Relaxed structures: I4mm BaSrTi2O6(110) [perovskite (100)] on Fm-3m Ba2MgWO6(100)

1 cell of BaSrTi2O6(110) on 1 of Ba2MgWO6(100), with [1-1-1] along [011]; the film is strained by +2.4% and +1.9% in the plane and −1.1% along its normal. The learned potential PET-MAD placed the film on the substrate, for up to three pairs of terminations. DFT then relaxed up to 6 Å on each side of the interface, with the rest of the substrate held and the rest of the film rigid, and the same atoms of each slab alone.

The strained slab of I4mm BaSrTi2O6(110) [perovskite (100)] alone (5 Ba, 30 O, 5 Sr and 10 Ti atoms), relaxed in r2SCAN+rVV10:
50
Lattice="5.7104 0 0 0 5.7104 0 0 0 30.72" pbc="T T F"
O 4.414 1.402 6.623
O 1.525 1.482 6.63
O 1.526 4.224 6.637
O 4.416 4.318 6.629
Ti 5.575 0.006 6.723
Ti 2.708 2.853 6.723
Sr 5.622 2.861 8.393
Ba 2.812 5.709 8.489
O 0.051 0.01 8.56
O 2.949 2.85 8.556
O 4.34 1.389 10.517
O 1.499 1.454 10.52
Ti 2.706 2.853 10.526
O 1.494 4.251 10.505
O 4.343 4.319 10.504
Ti 5.558 5.71 10.527
O 2.904 2.876 12.448
Ba 5.654 2.854 12.446
O 0.086 5.704 12.448
Sr 2.75 5.7 12.446
Ti 5.572 0 14.396
O 1.502 1.447 14.386
O 4.342 1.39 14.393
Ti 2.717 2.855 14.395
O 1.487 4.246 14.403
O 4.358 4.302 14.41
O 0.048 0.021 16.349
O 2.941 2.849 16.349
Sr 5.605 2.845 16.348
Ba 2.799 5.709 16.347
Ti 5.572 0 18.296
O 1.502 1.447 18.311
O 4.342 1.39 18.304
Ti 2.717 2.855 18.297
O 1.487 4.245 18.294
O 4.358 4.303 18.287
Sr 2.743 0 20.212
O 2.89 2.87 20.235
Ba 5.653 2.854 20.199
O 0.117 5.701 20.226
O 4.301 1.387 22.16
O 1.458 1.453 22.226
Ti 2.736 2.852 22.233
O 1.451 4.25 22.247
O 4.307 4.312 22.18
Ti 5.585 5.704 22.231
Sr 5.577 2.836 23.812
O 0.011 0.025 24.105
Ba 2.784 0.001 24.093
O 3.009 2.841 24.099

The interface (15 Ba, 5 Mg, 60 O, 5 Sr, 10 Ti and 5 W atoms), relaxed in r2SCAN+rVV10:
100
Lattice="5.7104 0 0 0 5.7104 0 0 0 51.2" pbc="T T F"
O 5.702 5.709 6.702
Ba 2.865 0.004 6.886
Ba 0.002 2.854 6.885
O 2.856 2.852 6.915
Mg 0 0 8.746
O 1.496 1.495 8.84
O 4.215 1.493 8.841
W 2.856 2.856 8.845
O 1.496 4.214 8.839
O 4.217 4.213 8.838
O 2.856 2.855 10.777
Ba 2.857 0.002 10.873
Ba 0 2.856 10.873
O 0.001 5.708 10.966
W 0 0 12.887
O 1.365 1.365 12.887
O 4.346 1.365 12.887
Mg 2.855 2.855 12.887
O 1.365 4.346 12.887
O 4.346 4.346 12.887
O 0 0 14.818
Ba 2.855 0 14.906
Ba 0 2.855 14.906
O 2.855 2.855 14.995
Mg 0 0 16.925
O 1.49 1.49 16.925
O 4.22 1.49 16.925
W 2.855 2.855 16.925
O 1.49 4.22 16.925
O 4.22 4.22 16.925
Ba 2.855 0 18.944
Ba 0 2.855 18.944
O 2.855 2.855 18.855
O 0 0 19.033
W 5.71 0 20.965
O 1.363 1.364 20.965
O 4.347 1.364 20.963
Mg 2.855 2.855 20.959
O 1.362 4.346 20.966
O 4.347 4.347 20.964
O 5.707 0.002 22.893
Ba 2.854 0.001 22.992
Ba 5.708 2.855 22.985
O 2.861 2.853 23.071
Mg 5.701 0 25.023
O 1.505 1.489 25.003
O 4.2 1.484 25.013
W 2.852 2.856 24.987
O 1.505 4.222 24.998
O 4.202 4.225 25.007
O 2.86 2.862 26.94
Ba 5.678 2.856 26.992
Sr 2.755 5.71 27.005
O 0.086 5.706 27.054
Ti 5.561 0 28.89
O 4.311 1.411 28.918
O 1.488 1.472 28.934
O 1.488 4.237 28.944
O 4.316 4.295 28.928
Ti 2.726 2.854 28.985
O 0.041 0.012 30.893
Ba 2.791 0 30.886
O 2.938 2.849 30.882
Sr 5.592 2.857 30.887
Ti 5.56 0 32.826
O 1.49 1.447 32.841
O 4.33 1.391 32.834
Ti 2.705 2.855 32.827
O 1.475 4.246 32.824
O 4.346 4.303 32.818
O 2.891 2.876 34.78
Ba 5.642 2.854 34.779
O 0.073 5.704 34.78
Sr 2.738 5.7 34.779
Ti 5.56 0 36.728
O 1.49 1.448 36.719
O 4.33 1.39 36.725
Ti 2.705 2.855 36.727
O 1.474 4.246 36.735
O 4.345 4.302 36.742
O 0.036 0.021 38.681
O 2.929 2.849 38.681
Sr 5.593 2.845 38.68
Ba 2.787 5.709 38.68
O 4.344 1.396 40.619
O 1.484 1.462 40.625
Ti 2.691 2.853 40.599
O 1.474 4.24 40.611
O 4.347 4.311 40.606
Ti 5.549 5.709 40.6
O 2.893 2.862 42.566
Ba 5.648 2.856 42.637
O 0.077 5.705 42.569
Sr 2.748 0.005 42.731
Ti 5.55 0 44.407
Ti 2.706 2.859 44.406
O 4.362 1.369 44.5
O 1.544 1.461 44.507
O 1.545 4.254 44.51
O 4.367 4.34 44.509

The strained slab of I4mm BaSrTi2O6(110) [perovskite (100)] alone (5 Ba, 30 O, 5 Sr and 10 Ti atoms), relaxed in r2SCAN+rVV10:
50
Lattice="5.7104 0 0 0 5.7104 0 0 0 30.72" pbc="T T F"
O 2.85 2.881 6.612
Ba 5.634 2.856 6.628
O 0.144 5.701 6.618
Sr 2.717 5.693 6.902
O 4.299 1.399 8.477
O 1.441 1.46 8.542
Ti 2.722 2.851 8.488
O 4.305 4.308 8.495
Ti 5.585 5.709 8.487
O 1.437 4.246 8.561
O 0.023 0.017 10.48
Ba 2.793 0 10.524
O 2.956 2.848 10.489
Sr 5.59 2.857 10.509
Ti 5.563 0.001 12.421
O 1.493 1.448 12.436
O 4.332 1.392 12.428
Ti 2.708 2.856 12.421
O 1.477 4.247 12.418
O 4.348 4.304 12.412
O 2.894 2.877 14.374
Ba 5.644 2.855 14.373
O 0.076 5.705 14.374
Sr 2.74 5.701 14.373
Ti 5.563 0.001 16.322
O 1.493 1.449 16.313
O 4.333 1.392 16.319
Ti 2.707 2.857 16.322
O 1.477 4.247 16.329
O 4.348 4.303 16.337
O 0.039 0.022 18.275
Ba 2.789 0 18.274
Sr 5.595 2.846 18.274
O 2.931 2.85 18.276
Ti 5.552 0 20.195
O 4.346 1.398 20.213
O 1.487 1.463 20.22
Ti 2.693 2.855 20.193
O 1.477 4.242 20.205
O 4.35 4.313 20.201
O 2.896 2.863 22.16
Ba 5.651 2.858 22.232
O 0.08 5.706 22.164
Sr 2.75 0.006 22.325
Ti 5.552 0.001 24.002
Ti 2.709 2.86 24
O 4.365 1.37 24.094
O 1.546 1.463 24.101
O 1.548 4.256 24.105
O 4.37 4.341 24.103

The interface (15 Ba, 5 Mg, 60 O, 5 Sr, 10 Ti and 5 W atoms), relaxed in r2SCAN+rVV10:
100
Lattice="5.7104 0 0 0 5.7104 0 0 0 51.2" pbc="T T F"
O 5.702 5.709 6.662
Ba 2.865 0.004 6.846
Ba 0.002 2.854 6.845
O 2.856 2.852 6.874
Mg 0 0 8.706
O 1.496 1.495 8.799
O 4.215 1.493 8.801
W 2.856 2.856 8.805
O 1.496 4.214 8.798
O 4.217 4.213 8.798
O 2.856 2.855 10.737
Ba 2.857 0.002 10.832
Ba 0 2.856 10.833
O 0.001 5.708 10.925
W 0 0 12.847
O 1.365 1.365 12.847
O 4.346 1.365 12.847
Mg 2.855 2.855 12.847
O 1.365 4.346 12.847
O 4.346 4.346 12.847
O 0 0 14.777
Ba 2.855 0 14.866
Ba 0 2.855 14.866
O 2.855 2.855 14.955
Mg 0 0 16.885
O 1.49 1.49 16.885
O 4.22 1.49 16.885
W 2.855 2.855 16.885
O 1.49 4.22 16.885
O 4.22 4.22 16.885
O 2.855 2.855 18.815
Ba 2.855 0 18.904
Ba 0 2.855 18.904
O 0 0 18.993
O 1.364 1.363 20.937
O 4.35 1.361 20.904
Mg 2.856 2.854 20.915
O 1.361 4.348 20.909
O 4.347 4.347 20.937
W 0 5.71 20.92
O 5.708 0.003 22.854
Ba 0.003 2.849 22.963
O 2.858 2.851 23.011
Ba 2.861 5.707 22.963
O 4.171 1.537 24.799
O 1.522 4.188 24.763
W 2.859 2.852 24.922
Mg 0.042 5.668 24.914
O 1.459 1.501 25.123
O 4.212 4.249 25.12
O 2.791 2.922 26.921
O 5.65 0.06 26.993
Ti 1.141 1.585 27.118
Ti 4.117 4.566 27.118
O 2.869 0.069 27.228
O 5.634 2.828 27.239
O 1.442 1.514 29.012
Sr 4.065 1.61 28.958
O 4.222 4.314 29.01
Ba 1.296 4.388 28.978
O 5.675 0.115 30.939
O 2.817 0.049 30.964
Ti 1.19 1.521 30.959
O 5.679 2.911 30.957
O 2.816 2.975 30.95
Ti 4.045 4.378 30.963
O 1.383 1.534 32.894
Ba 4.133 1.512 32.892
Sr 1.229 4.358 32.892
O 4.275 4.362 32.894
O 2.821 0.048 34.838
O 5.692 0.105 34.832
Ti 1.196 1.513 34.841
O 5.676 2.904 34.849
Ti 4.052 4.368 34.842
O 2.837 2.96 34.856
O 1.42 1.507 36.795
Sr 4.084 1.503 36.793
Ba 1.278 4.367 36.793
O 4.238 4.389 36.795
O 2.821 0.048 38.75
Ti 1.196 1.513 38.743
O 5.677 2.903 38.74
O 2.837 2.96 38.733
Ti 4.051 4.368 38.742
O 5.692 0.105 38.757
Ba 4.133 1.512 40.645
O 1.369 1.528 40.68
Sr 1.222 4.368 40.658
O 4.307 4.359 40.672
O 2.78 0.045 42.606
O 2.787 2.97 42.626
O 5.647 0.111 42.672
Ti 1.216 1.51 42.679
O 5.641 2.908 42.693
Ti 4.065 4.362 42.677
Sr 4.057 1.493 44.257
O 1.488 1.499 44.544
Ba 1.263 4.369 44.539
O 4.201 4.393 44.55
